Relaxed point defects in Y8AsAl3O19 (P21)

Each is one defect in a periodic cell, named by the atoms that it adds and removes. Nearby atoms may have rearranged, and its site needn't be the most stable one. Unless it was free, the lattice is the bulk crystal's, which may come from another functional.

One O vacancy (Al12As4O75Y32), relaxed in r2SCAN:
123
Lattice="-3.7666 0 -10.6162 -0.1541 -10.4396 -21.2327 0.1541 -10.4396 21.2327" pbc="T T T"
O -3.809 -10.6 -30.271
O -3.798 -10.686 -25.636
Al -3.641 -12.329 -25.073
As -2 -8.797 -22.665
O -3.705 -8.232 -22.71
O -2.123 -10.275 -21.605
Y -3.741 -6.531 -20.96
Y -1.937 -9.258 -19.424
O -3.496 -7.663 -18.982
O -1.844 -13.166 -18.259
Y -3.765 -11.863 -17.838
Y -0.183 -11.711 -17.613
O -1.964 -10.404 -17.428
Y -1.933 -14.697 -16.515
O -3.632 -13.272 -16.015
O -0.38 -13.246 -15.873
O -3.601 -8.019 -15.947
O -0.439 -8.021 -15.906
Y -1.993 -9.465 -15.358
O -1.968 -5.14 -14.472
O -1.879 -15.602 -14.448
Y -3.792 -16.914 -14.261
Y -3.689 -6.515 -14.211
O -2.034 -7.953 -13.556
O -3.28 -12.689 -13.053
O -3.513 -2.451 -12.986
O -0.261 -12.847 -12.831
Y -1.944 -14.382 -12.555
Y -1.969 -4.025 -12.546
O -3.74 -15.71 -12.174
Al -1.98 -8.667 -11.918
Y -3.733 -11.336 -11.244
O -1.696 -10.281 -11.24
Y -3.753 -1.053 -11.129
Y -0.103 -11.745 -10.804
O -2.124 -12.979 -10.593
O -2.129 -2.55 -10.61
O -2.058 -18.139 -10.487
O -2.046 -7.642 -10.449
Y -3.752 -16.548 -10.034
Y -3.747 -6.115 -9.948
O -1.597 -15.591 -9.479
O -1.567 -5.151 -9.487
O -3.682 -14.387 -9.2
O -3.655 -3.938 -9.179
As -1.915 -3.507 -9.152
As -1.939 -13.938 -9.143
O -0.168 -13.367 -9.118
O -0.094 -10.488 -8.931
Y -1.91 -9.259 -8.772
O -2.072 -13.261 -7.535
O -2.023 -2.848 -7.529
O -1.927 -10.574 -6.86
O -1.899 -7.773 -6.875
O -1.891 -18.204 -6.764
Al -0.265 -17.547 -6.759
Al -0.268 -7.122 -6.792
Al -3.524 -17.559 -6.683
Al -3.511 -7.125 -6.632
O -3.638 -15.881 -6.25
O -0.114 -5.468 -6.221
O -3.628 -5.444 -6.228
O -0.138 -15.924 -6.123
Y -1.906 -4.141 -5.58
Y -1.927 -14.531 -5.543
Y -1.854 -9.348 -5.062
Y -1.834 -19.769 -4.998
O -0.129 -10.665 -4.476
O -3.664 -10.69 -4.419
Al -0.234 -12.314 -3.964
Al -0.246 -1.89 -3.95
Al -3.481 -12.323 -3.824
O -1.883 -5.363 -3.754
O -1.863 -2.558 -3.842
O -1.902 -15.604 -3.695
O -1.847 -12.906 -3.711
O -1.809 -18.183 -3.551
Y -3.705 -17.115 -3.417
O -1.677 -8.05 -3.065
Y -1.84 -3.965 -1.915
Y -1.919 -14.473 -1.802
As -1.743 -8.718 -1.466
O -3.551 -8.102 -1.481
O -0.018 -5.351 -1.519
O -0.031 -9.188 -1.433
O -2.17 -10.344 -1.168
O -1.692 -12.806 -0.17
O -1.686 -2.523 -0.144
O -1.529 -18.146 -0.047
O -1.602 -7.77 -0.016
Y -3.6 -6.477 0.309
O -2.023 -15.456 0.595
O -2.015 -5.146 0.9
Al -1.71 -13.855 1.282
Al -1.745 -3.48 1.364
O -0.031 -10.54 1.548
Y -1.827 -9.187 1.952
O -3.467 -7.662 2.249
O -0.239 -18.087 2.342
O -0.388 -7.578 2.436
O -1.701 -13.177 2.93
Y -3.622 -11.887 3.279
Y -0.074 -11.714 3.611
O -1.877 -10.412 3.842
Y -1.774 -14.681 4.704
O -3.43 -13.185 5.187
O -3.269 -8.029 5.209
O -0.183 -13.244 5.353
O -0.116 -8.016 5.465
Y -1.841 -9.478 5.947
Y 0.001 -6.599 7.262
O -2.025 -7.982 7.748
O -0.236 -12.898 8.362
O -0.004 -15.74 9.018
O 0.065 -5.214 9.052
Al -1.501 -8.62 9.296
O -1.746 -10.301 9.657
Y -0.004 -11.708 10.297
O -0.019 -13.326 12.042
O 0.078 -10.421 12.13
Y -1.768 -9.146 12.579
O -1.679 -10.584 14.377
O 0.03 -10.62 17.042
